Relaxed structures from a DFT study of interstitial B in SiO2 (P3221)

They can include metastable forms, forms that only their symmetry keeps from distorting, and reference structures, such as a clean host or a free molecule. Many lattices were held, and may come from another functional. Learned potentials proposed many of the starting structures, and made any amorphous part.

A supercell with the defect (1 B, 48 O and 24 Si atoms, charge +1), relaxed in r2SCAN:
73
Lattice="0 -8.5203 -5.416 0 8.5203 -5.416 9.8384 0 -5.416" pbc="T T T"
O 8.288 0.609 -13.833
O 6.26 -1.042 -13.349
O 8.658 3.143 -13.265
Si 9.655 -3.981 -12.91
Si 7.268 0.051 -12.7
Si 9.605 4.277 -12.617
O 8.657 -3.057 -12.059
O 6.403 1.269 -12.091
O 8.698 5.393 -11.899
O 3.399 -0.749 -11.668
O 8.097 -0.589 -11.465
O 5.655 3.634 -11.348
Si 3.738 -2.147 -10.958
Si 8.638 -1.976 -10.847
Si 6.232 2.213 -10.794
Si 8.618 6.606 -10.843
O 5.193 -2.003 -10.294
Si 1.889 1.883 -10.276
O 7.737 -6.062 -10.229
O 7.62 2.521 -10.031
O 2.651 -2.46 -9.804
O 5.149 1.529 -9.811
O 7.672 -2.525 -9.666
O 0.427 2.004 -9.595
O 7.708 6.086 -9.607
Si 1.191 -2.074 -9.257
Si 6.205 -2.211 -9.07
Si 8.745 -6.481 -9.034
Si 8.766 2.029 -8.993
Si 6.235 6.262 -8.996
Si 3.79 1.638 -8.932
O 8.311 0.645 -8.318
O 5.715 4.888 -8.342
O 5.686 -3.432 -8.133
O 6.233 -0.924 -8.119
O 1.361 -1.123 -7.955
O 3.605 0.3 -8.044
O 3.938 2.943 -7.96
O 3.885 -5.359 -7.924
O 8.98 3.119 -7.8
Si 7.187 0.081 -7.31
Si 4.758 4.149 -7.261
Si 4.815 -4.31 -7.153
Si 2.328 -0.109 -7.15
O 6.277 1.258 -6.697
O 1.191 -3.961 -6.622
O 1.457 1.145 -6.647
O 3.701 5.204 -6.648
O 3.556 -3.359 -6.381
O 1.659 -7.377 -6.298
B 2.351 -4.227 -6.094
O 7.901 -0.644 -6.077
O 0.803 3.637 -6.147
O 5.696 3.665 -6.031
O 3.021 -0.791 -5.866
Si 1.341 2.277 -5.489
Si 6.264 2.276 -5.445
O 2.607 -5.191 -5.238
Si 3.675 -2.064 -5.208
O 0.252 7.129 -4.964
O 5.2 -1.906 -4.81
O 0.277 -1.73 -4.809
O 2.794 2.544 -4.829
O 5.259 1.744 -4.281
O 0.322 1.777 -4.341
O 2.694 -2.568 -4.056
Si 3.792 2.017 -3.677
Si 1.187 -2.176 -3.547
O 0.365 5.11 -3.475
O 0.617 -3.546 -2.959
O 3.21 0.677 -3.011
O 1.287 -0.998 -2.451
Si 2.368 0.018 -1.799

A supercell with the defect (1 B, 48 O and 24 Si atoms, charge +1), relaxed in HSE06:
73
Lattice="0 -8.5203 -5.416 0 8.5203 -5.416 9.8384 0 -5.416" pbc="T T T"
O 8.299 0.62 -13.827
O 6.27 -1.026 -13.357
O 8.669 3.153 -13.279
Si 9.668 -3.985 -12.912
Si 7.286 0.049 -12.7
Si 9.611 4.274 -12.611
O 6.435 1.261 -12.07
O 8.672 -3.096 -12.031
O 8.699 5.373 -11.883
O 3.398 -0.769 -11.676
O 8.117 -0.617 -11.487
O 5.671 3.624 -11.356
Si 3.723 -2.16 -10.955
Si 8.637 -1.995 -10.844
Si 6.236 2.208 -10.786
Si 8.608 6.595 -10.845
O 5.167 -2.018 -10.276
Si 1.885 1.889 -10.277
O 7.729 -6.066 -10.223
O 7.604 2.522 -9.998
O 2.622 -2.463 -9.816
O 5.131 1.532 -9.831
O 7.653 -2.524 -9.674
O 0.422 2.006 -9.607
O 7.692 6.088 -9.613
Si 1.172 -2.059 -9.266
Si 6.195 -2.205 -9.07
Si 8.747 -6.476 -9.038
Si 8.766 2.025 -8.985
Si 6.228 6.276 -8.995
Si 3.786 1.65 -8.937
O 8.316 0.648 -8.303
O 5.709 4.911 -8.332
O 5.693 -3.412 -8.111
O 6.233 -0.907 -8.142
O 1.359 -1.099 -7.978
O 3.603 0.317 -8.048
O 3.952 2.953 -7.973
O 3.902 -5.346 -7.929
O 9.015 3.109 -7.8
Si 7.185 0.078 -7.312
Si 4.764 4.151 -7.262
Si 2.331 -0.106 -7.161
Si 4.83 -4.308 -7.148
O 1.229 -3.955 -6.672
O 6.283 1.247 -6.687
O 1.469 1.141 -6.638
O 3.701 5.186 -6.635
O 3.573 -3.371 -6.366
O 1.669 -7.387 -6.287
B 2.367 -4.226 -6.108
O 7.888 -0.671 -6.094
O 0.799 3.621 -6.145
O 5.707 3.657 -6.045
O 3.02 -0.812 -5.893
Si 1.335 2.266 -5.483
Si 6.263 2.272 -5.447
O 2.59 -5.186 -5.245
Si 3.671 -2.068 -5.209
O 0.233 7.138 -4.972
O 5.188 -1.894 -4.799
O 0.265 -1.744 -4.795
O 2.774 2.543 -4.803
O 0.302 1.761 -4.357
O 5.247 1.754 -4.292
O 2.686 -2.564 -4.063
Si 3.792 2.026 -3.67
Si 1.188 -2.171 -3.541
O 0.331 5.14 -3.475
O 3.227 0.691 -2.989
O 0.63 -3.531 -2.93
O 1.297 -0.98 -2.464
Si 2.377 0.019 -1.795

A supercell with the defect (1 B, 48 O and 24 Si atoms, charge +1), relaxed in PBEsol:
73
Lattice="0 -8.5203 -5.416 0 8.5203 -5.416 9.8384 0 -5.416" pbc="T T T"
O 8.285 0.59 -13.851
O 6.242 -1.053 -13.333
O 8.635 3.131 -13.242
Si 9.647 -3.984 -12.912
Si 7.26 0.051 -12.702
Si 9.594 4.28 -12.62
O 8.635 -3.049 -12.073
O 6.389 1.285 -12.111
O 8.686 5.423 -11.926
O 3.386 -0.715 -11.627
O 8.096 -0.567 -11.45
O 5.655 3.654 -11.331
Si 3.747 -2.133 -10.951
Si 8.644 -1.967 -10.85
Si 6.239 2.221 -10.795
Si 8.633 6.621 -10.84
O 5.221 -1.979 -10.312
Si 1.891 1.884 -10.284
O 7.744 -6.043 -10.24
O 7.641 2.541 -10.048
O 2.682 -2.481 -9.773
O 5.171 1.519 -9.797
O 7.696 -2.529 -9.648
O 0.433 2.01 -9.581
O 7.731 6.081 -9.594
Si 1.205 -2.088 -9.252
Si 6.214 -2.221 -9.068
Si 8.74 -6.482 -9.032
Si 8.769 2.022 -8.993
Si 6.243 6.254 -8.997
Si 3.791 1.634 -8.937
O 5.722 4.864 -8.36
O 8.299 0.622 -8.339
O 5.685 -3.477 -8.173
O 6.217 -0.959 -8.069
O 3.609 0.276 -8.06
O 3.855 -5.382 -7.899
O 1.345 -1.141 -7.933
O 3.915 2.939 -7.948
O 8.972 3.102 -7.779
Si 7.181 0.081 -7.299
Si 4.749 4.153 -7.262
Si 4.807 -4.32 -7.157
Si 2.322 -0.107 -7.151
O 1.444 1.164 -6.674
O 6.259 1.274 -6.713
O 3.691 5.234 -6.671
O 1.182 -3.951 -6.611
O 3.551 -3.341 -6.399
O 1.628 -7.35 -6.324
B 2.356 -4.214 -6.094
O 0.798 3.662 -6.129
O 7.915 -0.601 -6.04
O 5.678 3.686 -6.009
O 3.018 -0.76 -5.842
Si 1.342 2.284 -5.492
Si 6.259 2.284 -5.442
O 2.626 -5.184 -5.237
Si 3.681 -2.053 -5.207
O 0.284 7.136 -4.974
O 5.22 -1.896 -4.826
O 0.297 -1.717 -4.828
O 2.809 2.555 -4.843
O 5.271 1.731 -4.263
O 0.34 1.76 -4.329
O 2.709 -2.584 -4.047
Si 3.787 2.004 -3.675
Si 1.189 -2.188 -3.552
O 0.365 5.085 -3.494
O 0.61 -3.575 -2.989
O 3.198 0.646 -3.031
O 1.268 -1.021 -2.429
Si 2.35 0.018 -1.796

A supercell with the defect (1 B, 48 O and 24 Si atoms, charge +1), relaxed in RPBE:
73
Lattice="0 -8.5203 -5.416 0 8.5203 -5.416 9.8384 0 -5.416" pbc="T T T"
O 8.281 0.588 -13.865
O 6.227 -1.059 -13.332
O 8.621 3.136 -13.238
Si 9.631 -4.012 -12.894
Si 7.251 0.055 -12.709
Si 9.591 4.289 -12.626
O 8.613 -3.048 -12.083
O 6.368 1.293 -12.126
O 8.675 5.447 -11.951
O 3.352 -0.695 -11.587
O 8.098 -0.55 -11.45
O 5.65 3.676 -11.34
Si 3.757 -2.12 -10.935
Si 8.645 -1.96 -10.855
Si 6.237 2.235 -10.805
Si 8.654 6.633 -10.841
O 7.759 -6.018 -10.256
O 5.243 -1.926 -10.317
Si 1.898 1.895 -10.29
O 7.652 2.563 -10.072
O 5.183 1.523 -9.791
O 2.72 -2.514 -9.735
O 7.71 -2.528 -9.639
O 0.442 2.016 -9.572
O 7.746 6.082 -9.597
Si 1.228 -2.127 -9.228
Si 6.219 -2.23 -9.063
Si 8.741 -6.475 -9.036
Si 8.758 2.01 -8.999
Si 6.248 6.252 -9.008
Si 3.788 1.633 -8.941
O 8.266 0.594 -8.382
O 5.723 4.849 -8.385
O 5.669 -3.529 -8.235
O 3.594 0.26 -8.08
O 6.215 -1.019 -7.992
O 3.826 -5.401 -7.892
O 1.339 -1.175 -7.901
O 3.894 2.938 -7.937
O 8.939 3.073 -7.757
Si 7.184 0.071 -7.286
Si 4.745 4.159 -7.268
Si 4.79 -4.323 -7.175
Si 2.311 -0.106 -7.15
O 1.414 1.167 -6.691
O 6.253 1.271 -6.714
O 3.696 5.258 -6.675
O 1.142 -4.001 -6.551
O 3.529 -3.314 -6.425
O 1.61 -7.312 -6.348
B 2.348 -4.214 -6.079
O 0.793 3.677 -6.119
O 7.973 -0.552 -6.021
O 5.683 3.701 -6.009
O 3.031 -0.715 -5.825
Si 1.335 2.285 -5.495
Si 6.264 2.293 -5.444
O 2.66 -5.167 -5.211
Si 3.687 -2.027 -5.211
O 0.321 7.106 -4.963
O 5.238 -1.882 -4.853
O 2.816 2.543 -4.859
O 0.307 -1.704 -4.84
O 5.284 1.726 -4.255
O 0.346 1.751 -4.316
O 2.729 -2.554 -4.03
Si 3.787 1.987 -3.679
Si 1.191 -2.179 -3.551
O 0.395 5.034 -3.473
O 0.624 -3.584 -3.002
O 3.209 0.617 -3.036
O 1.238 -1.013 -2.417
Si 2.334 0.026 -1.792
